Relaxed structures: amorphous Al29Ti27Zr25Hf19 oxide

A learned potential made each cell by melting and quenching, and DFT then relaxed it at 0 K.

A cell of the glass, with its volume free (Al10Hf7O65Ti9Zr9), relaxed in r2SCAN+rVV10:
100
Lattice="10.5595 0 0 0 10.5595 0 0 0 10.5595" pbc="T T T"
O 5.295 5.135 0.008
O 5.709 8.086 0.031
O 7.794 5.886 0.147
O 7.194 10.405 0.401
Zr 1.584 6.803 0.522
Al 6.227 6.549 0.635
Al 9.07 6.87 0.809
O 2.632 5.114 0.939
O 9.704 9.798 1.033
O 2.712 0.379 1.071
O 4.212 2.992 1.19
O 0.334 1.515 1.306
O 7.974 2.1 1.322
Zr 4.324 9.461 1.487
Ti 0.914 10.322 1.519
Zr 2.068 2.707 1.62
O 3.035 7.828 1.649
Ti 5.977 2.261 1.687
O 10.443 6.269 1.699
O 8.08 7.895 1.839
Al 8.1 9.707 1.791
O 0.427 3.826 2.207
Hf 4.331 4.967 2.16
O 5.982 6.216 2.328
O 5.397 0.752 2.408
Hf 9.5 2.513 2.568
O 5.769 8.678 2.749
O 5.931 3.668 2.894
O 8.634 4.437 3.096
O 1.033 9.315 3.058
O 3.018 3.828 3.204
O 2.197 1.528 3.318
Ti 10.201 5.458 3.39
O 3.613 9.765 3.374
O 7.724 10.254 3.405
Hf 7.141 7.316 3.654
O 10.097 0.959 3.778
O 1.304 6.317 3.813
O 3.79 6.056 3.902
Zr 2.743 7.989 3.993
O 7.984 2.252 4.098
O 9.156 6.793 4.266
Zr 5.546 10.043 4.28
Ti 7.142 3.841 4.425
Ti 2.285 4.865 4.522
Al 0.428 10.138 4.529
O 0.463 4.066 4.743
Al 8.569 0.666 4.772
Ti 2.828 1.665 4.946
O 6.842 5.758 5.003
O 6.666 8.538 5.194
O 4.068 8.564 5.418
O 4.47 0.937 5.463
O 1.234 8.557 5.453
O 9.439 9.677 5.452
O 1.598 0.435 5.645
O 3.01 3.346 5.705
O 5.838 3.374 5.679
O 7.003 0.506 5.805
O 8.561 4.097 5.838
Al 10.075 3.285 6.009
Al 10.226 7.88 6.134
O 2.568 5.788 6.192
Ti 8.291 5.87 6.337
O 9.581 1.628 6.381
Zr 4.498 4.918 6.72
O 10.373 6.102 6.66
O 8.53 7.658 6.674
Hf 7.596 9.367 6.848
Zr 5.644 1.741 7.03
Al 1.576 9.756 6.992
Al 4.307 8.342 7.139
O 4.794 6.679 7.391
O 0.358 3.408 7.615
O 0.163 8.824 7.623
Hf 1.368 5.237 7.703
O 5.733 9.253 7.686
O 7.449 5.571 7.851
O 3.027 9.328 7.892
Al 10.396 1.69 7.987
O 5.595 3.671 8.107
O 1.203 0.581 8.179
O 3.201 4.426 8.264
O 4.097 1.61 8.351
O 6.867 0.864 8.482
O 8.024 9.028 8.86
O 9.457 0.805 9.222
O 1.709 6.441 9.18
O 8.551 3.147 9.331
Zr 7.087 4.436 9.407
Hf 2.786 0.389 9.492
Zr 10.063 9.308 9.453
Hf 4.133 3.313 9.648
Ti 6.278 9.507 9.555
Ti 7.871 1.536 9.95
O 2.364 2.377 10.075
O 10.091 7.436 10.122
O 4.616 10.264 10.112
O 6.145 2.586 10.317
O 1.38 9.391 10.381

A cell of the glass, with its volume free (Al10Hf6O65Ti10Zr9), relaxed in r2SCAN+rVV10:
100
Lattice="10.515 0 0 0 10.515 0 0 0 10.515" pbc="T T T"
O 4.858 6.524 0.033
O 0.194 0.437 0.087
Zr 3.88 2.24 0.089
O 1.806 2.466 0.064
O 6.594 3.789 0.322
O 4.128 4.195 0.531
O 4.906 9.223 0.511
Zr 6.844 10.067 0.706
O 8.144 6.862 0.887
O 7.899 1.281 1.048
O 2.519 7.796 0.985
Al 3.244 9.411 0.982
Ti 10.01 9.364 1.007
Ti 8.155 2.981 1.072
Al 1.338 1.161 1.307
O 3.137 0.659 1.376
Hf 3.151 5.9 1.446
O 9.832 3.603 1.6
Al 5.542 3.865 1.851
O 1.596 4.582 1.862
O 4.674 2.355 2.071
O 8.393 9.467 2.176
O 10.454 7.962 2.291
O 0.875 10.222 2.324
O 4.913 5.308 2.648
O 7.078 3.439 2.679
O 5.994 0.023 2.771
Hf 8.504 7.278 2.779
O 6.399 7.951 2.84
Al 4.342 0.791 2.856
O 1.219 2.074 2.858
O 3.551 9.257 2.909
O 2.526 6.551 3.298
Zr 0.37 3.916 3.357
O 9.822 5.723 3.41
Hf 1.576 8.461 3.368
O 9.343 1.117 3.921
Ti 5.241 8.759 3.865
Al 0.557 0.81 3.955
Hf 7.863 10.303 4.037
Al 5.724 5.816 4.122
O 7.458 6.031 4.187
Al 7.158 3.189 4.388
O 8.851 8.468 4.474
O 3.941 0.79 4.556
O 8.853 3.644 4.725
O 4.903 7.209 4.804
O 0.929 9.852 4.841
Al 8.928 5.412 4.909
Al 2.08 6.012 4.923
O 5.834 4.212 5.057
O 1.156 7.48 5.115
O 7.207 1.656 5.192
O 6.359 9.516 5.214
O 0.988 4.67 5.276
O 0.558 2.039 5.414
O 3.483 5.555 5.823
Hf 9.101 1.822 6.141
Zr 10.131 8.502 6.085
O 3.593 9.039 6.103
O 8.809 10.293 6.074
Ti 3.698 0.279 6.267
O 3.185 2.629 6.252
O 9.558 6.301 6.263
Zr 4.518 4.021 6.64
Ti 4.313 7.321 6.796
Ti 1.495 2.356 7.019
O 9.275 3.725 7.134
O 5.931 7.796 7.076
Zr 7.112 9.525 7.197
O 5.239 0.478 7.318
Ti 0.3 5.287 7.275
O 1.462 6.563 7.577
O 8.656 8.289 7.604
O 2.407 0.808 7.702
O 10.501 1.344 7.789
O 6.619 3.536 7.915
O 4.677 5.622 7.857
O 0.718 9.095 7.895
O 7.667 1.002 8.003
O 1.243 3.795 8.156
Ti 6.085 1.71 8.422
Ti 8.328 4.266 8.565
O 3.72 7.959 8.558
O 4.429 3.027 8.739
Ti 0.979 0.087 8.806
O 9.864 5.556 8.976
O 7.277 5.806 9.007
Zr 1.782 7.667 9.34
O 6.616 8.743 9.288
Hf 5.465 4.919 9.518
Zr 8.521 7.46 9.543
Al 5.05 8.061 9.712
O 9.069 3.262 9.857
O 2.302 9.705 9.925
O 5.63 1.09 10.101
O 1.924 5.71 10.168
O 10.478 8.006 10.227
O 8.583 9.479 10.297
Zr 0.622 4.178 10.423

A cell of the glass, with its volume free (Al10Hf7O63Ti9Zr8), relaxed in r2SCAN+rVV10:
97
Lattice="10.4235 0 0 0 10.4235 0 0 0 10.4235" pbc="T T T"
O 7.931 5.905 0.136
O 2.459 2.885 0.344
Al 3.423 6.89 0.307
O 9.576 7.739 0.406
Hf 5.247 10.03 0.407
O 9.923 1.39 0.548
O 7.077 8.752 0.521
Zr 1.493 0.81 0.592
Al 6.262 2.437 0.685
Al 0.912 8.087 0.863
O 6.863 0.76 1.122
O 7.932 3.124 1.072
O 10.174 4.512 1.102
Hf 8.636 10.126 1.133
O 2.843 5.25 1.317
O 5.164 6.399 1.341
O 3.24 0.072 1.598
Ti 9.325 6.1 1.637
O 2.595 7.887 1.632
O 0.308 9.639 1.795
O 5.039 2.875 1.968
Hf 9.589 2.678 2.23
O 1.246 2.122 2.349
Hf 2.918 3.268 2.32
O 0.492 6.861 2.35
O 5.249 9.072 2.306
Al 2.176 6.286 2.682
O 8.401 8.811 2.816
O 8.97 0.869 2.968
O 8.417 5.587 3.031
Ti 3.421 9.154 2.959
Al 5.079 6.438 3.14
Al 6.703 8.877 3.301
O 2.021 4.673 3.509
O 7.537 2.979 3.641
Ti 5.634 3.127 3.697
O 3.496 7.052 3.661
O 5.373 4.844 3.798
Hf 10.19 9.434 3.784
O 3.734 2.344 3.985
O 1.799 9.251 3.986
O 10.106 3.497 4.089
O 6.244 7.367 4.086
O 6.721 10.294 4.381
O 4.219 9.388 4.694
Hf 8.039 1.357 4.89
Hf 8.589 4.636 4.851
O 10.285 7.985 5.146
O 9.893 0.485 5.193
Zr 1.358 4.199 5.343
O 5.758 2.288 5.431
O 8.083 6.4 5.808
Al 6.444 6.952 5.829
Zr 2.13 8.113 5.826
Ti 3.753 2.225 5.887
O 3.371 4.014 5.907
O 2.198 6.065 5.859
Ti 5.461 10.08 5.874
O 1.708 2.192 6.01
O 10.173 5.222 6.015
O 8.226 3.045 6.07
Al 0.666 0.88 6.447
O 5.466 5.682 6.499
Al 9.701 6.927 6.513
O 6.046 8.491 6.606
O 4.142 0.575 6.682
O 7.284 0.711 6.799
O 1.505 9.817 6.809
Zr 3.672 5.55 7.254
O 3.619 7.733 7.254
Zr 6.628 2.959 7.398
O 0.836 7.456 7.387
O 4.624 2.857 7.688
O 9.988 0.712 7.797
O 8.953 7.83 7.959
O 7.46 4.58 8.126
Al 8.288 0.623 8.27
Zr 0.241 9.127 8.34
Ti 5.043 8.227 8.437
O 2.638 4.143 8.527
O 5.793 9.808 8.837
O 10.304 4.178 8.918
O 6.48 7.1 8.921
O 7.672 2.112 8.985
O 2.335 1.116 9.056
Ti 3.512 2.398 9.179
O 4.275 6.051 9.311
O 8.743 9.788 9.448
Ti 8.055 7.841 9.645
Zr 8.522 3.97 9.69
Zr 1.432 4.715 10.005
O 1.254 9.364 10.008
O 5.949 3.952 10.139
O 1.637 6.718 10.098
O 4.149 8.438 10.089
O 4.877 1.563 10.176
Ti 5.929 5.713 10.215

A cell of the glass, with its volume free (Al10Hf6O65Ti10Zr9), relaxed in r2SCAN+rVV10:
100
Lattice="10.36 0 0 0 10.36 0 0 0 10.36" pbc="T T T"
O 0.177 5.278 0.018
O 7.096 1.166 0.086
O 4.615 7.357 0.108
O 6.893 9.066 0.093
O 3.67 2.092 0.439
O 9.389 2.685 0.358
Hf 7.392 3.13 0.642
O 5.686 4.579 0.607
Ti 8.878 6.001 0.593
Ti 5.181 0.838 0.709
O 1.24 1.003 0.742
O 2.734 4.584 0.742
O 4.133 9.667 0.847
Hf 1.55 6.18 1.144
O 6.883 6.661 1.099
O 1.918 8.293 1.33
Ti 4.163 3.72 1.383
Ti 8.061 10.163 1.384
Ti 5.683 8.395 1.504
Al 1.201 9.89 1.784
O 5.678 2.415 1.858
Ti 1.38 2.677 2.1
O 8.016 4.441 2.135
O 9.924 6.646 2.213
O 6.094 10.285 2.176
O 9.887 9.598 2.287
O 8.18 1.521 2.475
Ti 6.514 5.499 2.527
O 7.679 8.579 2.456
O 0.381 4.174 2.588
O 4.61 7.724 2.772
O 2.936 3.1 2.9
O 4.849 4.767 2.937
O 2.282 6.076 3.027
Ti 9.23 8.159 3.271
O 2.104 10.013 3.298
O 0.542 1.751 3.352
Zr 6.303 1.505 3.662
Zr 9.137 3.114 3.808
O 7.069 6.364 3.912
Zr 2.881 8.121 3.888
Ti 0.495 5.638 4.006
O 7.241 3.069 4.402
Zr 3.495 4.813 4.433
O 0.682 7.501 4.373
Al 1.303 0.487 4.678
O 4.713 0.933 4.749
O 9.274 5.12 4.672
O 7.252 0.226 5.032
O 8.744 8.004 5.037
O 10.037 10.188 5.049
O 1.49 4.489 5.103
O 4.388 8.74 5.155
O 3.243 6.604 5.268
O 2.051 1.772 5.627
O 4.27 3.397 5.553
O 9.738 2.463 5.695
O 1.813 9.339 5.756
O 5.459 5.622 5.928
Zr 7.589 6.345 5.901
Al 3.786 1.734 6.1
Al 4.752 7.243 6.097
Ti 10.345 8.474 6.129
Hf 5.646 9.995 6.167
Zr 8.741 0.749 6.321
O 6.408 8.01 6.371
O 5.841 1.813 6.923
Hf 1.259 3.304 6.868
O 7.457 4.509 6.94
O 3.744 0.132 7.112
Zr 5.49 3.916 7.194
O 9.172 6.948 7.204
Al 2.624 8.948 7.32
O 1.186 7.713 7.402
O 9.556 9.602 7.467
O 3.831 7.614 7.593
O 3.352 2.704 7.687
O 1.989 5.088 7.709
O 7.08 10.163 7.743
O 10.015 4.262 7.821
O 8.589 1.902 8.157
O 1.089 1.755 8.3
Al 8.35 3.765 8.253
Al 3.237 6.121 8.377
Hf 0.282 6.159 8.414
Al 6.626 1.358 8.561
O 4.705 5.215 8.638
O 6.839 6.913 8.748
Zr 7.947 8.502 8.759
Zr 3.033 1.184 8.998
O 6.62 3.129 8.964
O 2.458 9.527 9.055
O 5.044 0.772 9.227
Hf 10.022 1.265 9.613
O 2.212 6.852 9.652
O 8.141 4.772 9.805
O 9.38 7.328 9.814
Al 5.774 6.095 9.884
O 9.167 9.958 10.196
Al 3.146 8.412 10.299

A cell of the glass, with its volume free (Al10Hf7O65Ti9Zr9), relaxed in r2SCAN+rVV10:
100
Lattice="10.6719 0 0 0 10.6719 0 0 0 10.6719" pbc="T T T"
Ti 5.193 6.985 0.041
O 9.396 6.632 0.131
Hf 3.212 1.607 0.166
Al 8.064 7.672 0.176
O 7.478 1.156 0.414
Zr 2.62 8.889 0.44
O 8.087 9.398 0.455
O 3.537 6.51 0.642
O 5.015 0.958 0.774
O 9.468 2.881 0.834
Zr 6.026 9.896 0.897
Zr 0.089 1.485 0.965
O 1.113 5.409 1.091
Zr 7.582 3.218 1.306
O 6.654 7.458 1.323
O 2.269 0.327 1.418
Al 10.533 6.705 1.413
O 3.502 3.334 1.619
O 0.93 8.152 1.613
O 6.189 4.885 1.843
O 4.235 8.91 1.762
Ti 1.882 4.188 2.414
O 0.086 0.109 2.495
O 1.23 2.508 2.589
O 8.629 4.608 2.575
O 6.322 2.399 2.713
O 9.44 7.276 2.763
O 6.379 10.228 2.821
Zr 7.411 6.217 2.946
Hf 4.887 3.894 3.082
Hf 10.63 8.926 3.336
Al 3.906 9.328 3.406
Hf 1.918 0.777 3.528
O 4.016 0.397 3.575
O 0.613 4.849 3.739
Al 5.683 1.064 3.782
O 3.02 4.569 3.845
O 2.104 9.303 3.778
O 9.341 2.289 3.872
O 8.9 9.891 3.869
O 6.596 7.833 4.046
O 5.577 5.429 4.31
Al 7.266 9.443 4.285
Hf 9.474 4.168 4.411
Al 9.457 0.747 4.608
O 4.038 8.192 4.733
O 5.028 2.625 4.755
O 8.082 5.599 4.834
O 0.464 0.283 4.953
Al 5.321 7.077 4.997
O 6.528 0.198 5.101
O 2.49 1.56 5.315
O 0.333 8.339 5.322
Ti 1.694 5.068 5.418
Al 2.274 8.394 5.462
O 2.284 6.649 5.811
O 7.999 8.852 6.027
O 8.219 3.316 6.063
Hf 6.761 4.754 6.183
O 10.591 4.914 6.167
O 8.82 0.719 6.271
Zr 3.921 2.373 6.505
O 5.878 6.556 6.555
Ti 1.386 0.545 6.72
O 2.446 3.939 6.692
O 2.745 9.593 6.73
Ti 9.845 8.858 6.753
O 4.996 0.77 7.138
O 0.209 2.026 7.081
Zr 6.981 10.626 7.1
O 5.312 3.818 7.327
Ti 9.033 2.331 7.371
O 5.746 8.936 7.364
O 7.955 5.479 7.616
O 9.613 7.284 7.616
O 0.296 9.991 7.551
Zr 7.343 7.526 7.652
Al 9.835 5.456 7.799
O 2.485 1.538 7.85
Hf 4.198 9.906 8.218
O 8.367 9.515 8.335
Zr 1.218 3.336 8.396
O 9.753 3.692 8.439
O 7.743 1.517 8.471
O 0.774 5.377 8.777
Ti 4.934 4.066 9.14
O 4.481 2.2 9.309
O 6.062 10.582 9.35
O 3.043 4.385 9.397
O 5.219 5.797 9.371
O 6.954 7.492 9.552
O 1.933 7.636 9.669
Ti 8.453 0.012 9.813
O 2.966 10.452 9.781
Al 6.098 1.613 9.954
O 4.577 8.567 10.003
O 10.141 0.351 10.087
Ti 2.054 5.897 10.077
O 6.423 3.403 10.232
O 1.385 2.433 10.282

A cell of the glass, with its volume free (Al10Hf7O63Ti9Zr8), relaxed in r2SCAN+rVV10:
97
Lattice="10.3009 0 0 0 10.3009 0 0 0 10.3009" pbc="T T T"
Zr 6.882 5.31 0.02
O 4.56 4.133 0.335
Zr 2.914 5.399 0.321
Hf 9.704 8.024 0.526
O 10.061 1.422 0.692
O 8.555 6.217 0.848
O 6.942 3.384 0.883
O 2.439 7.198 0.871
O 2.228 1.943 1.057
O 5.008 1.685 1.154
O 3.186 9.98 1.419
O 0.813 9.19 1.488
Ti 5.282 10.058 1.525
Zr 8.135 1.66 1.592
Ti 0.639 2.988 1.766
O 4.944 8.21 1.799
O 1.531 4.643 1.894
O 6.288 5.634 2.035
Al 2.36 8.49 2.032
O 7.042 10.169 2.055
Hf 5.258 3.69 2.203
O 8.847 8.139 2.445
O 9.216 3.187 2.527
O 3.842 5.448 2.478
Ti 7.904 6.532 2.641
Ti 2.965 1.237 2.707
O 9.196 0.617 3.028
Ti 4.919 6.969 3.042
O 6.67 2.31 3.133
O 4.699 0.335 3.319
O 1.217 2.019 3.268
O 3.766 2.818 3.327
Al 2.172 5.698 3.429
O 2.736 7.522 3.441
Al 8.234 9.49 3.461
O 6.708 7.435 3.696
O 8.473 5.486 3.935
O 2.048 10.087 3.87
Al 0.366 0.556 4.016
O 0.664 6.276 4.175
Al 6.107 1.029 4.345
O 5.712 4.36 4.276
Zr 7.957 3.506 4.366
O 9.637 9.255 4.725
O 6.89 9.737 4.683
O 4.623 7.722 4.762
O 2.862 4.874 4.919
Ti 4.281 3.621 5.072
O 7.703 1.655 5.231
O 9.793 3.927 5.307
Hf 2.907 8.748 5.271
O 4.898 1.809 5.521
Hf 9.724 6.065 5.591
O 0.179 1.166 5.662
Zr 6.324 8.085 5.768
O 7.635 6.551 6.086
Al 0.314 2.769 6.318
O 7.338 3.727 6.353
O 2.359 7.152 6.361
Ti 9.983 9.64 6.461
O 4.352 9.588 6.577
O 2.011 3.104 6.713
O 1.54 9.509 6.695
O 4.523 4.309 6.811
Al 7.853 1.963 6.948
O 9.954 7.803 6.92
Hf 2.699 5.234 7.044
Al 4.745 0.948 7.051
O 5.169 6.858 7.086
Hf 6.457 5.242 7.213
O 0.538 5.328 7.249
O 8.655 0.235 7.516
O 9.369 2.725 7.68
O 6.573 8.791 7.748
O 6.348 1.327 7.764
Zr 1.456 7.913 8.177
O 3.939 1.777 8.424
Al 2.39 2.59 8.363
O 8.158 5.576 8.566
O 3.064 6.557 8.686
Zr 4.734 8.136 8.697
O 1.109 1.519 8.849
O 6.27 4.011 8.791
Ti 9.89 5.124 8.873
Ti 7.38 9.964 8.876
O 2.306 4.217 8.998
O 2.898 9.187 9.089
Al 9.72 2.091 9.331
O 0.307 9.21 9.312
Zr 5.697 2.297 9.632
O 0.362 6.611 9.593
O 7.855 1.491 9.765
O 5.605 6.736 9.785
O 5.601 9.97 9.838
O 9.989 3.747 10.062
O 8.145 8.903 10.06
Hf 1.66 0.119 10.28
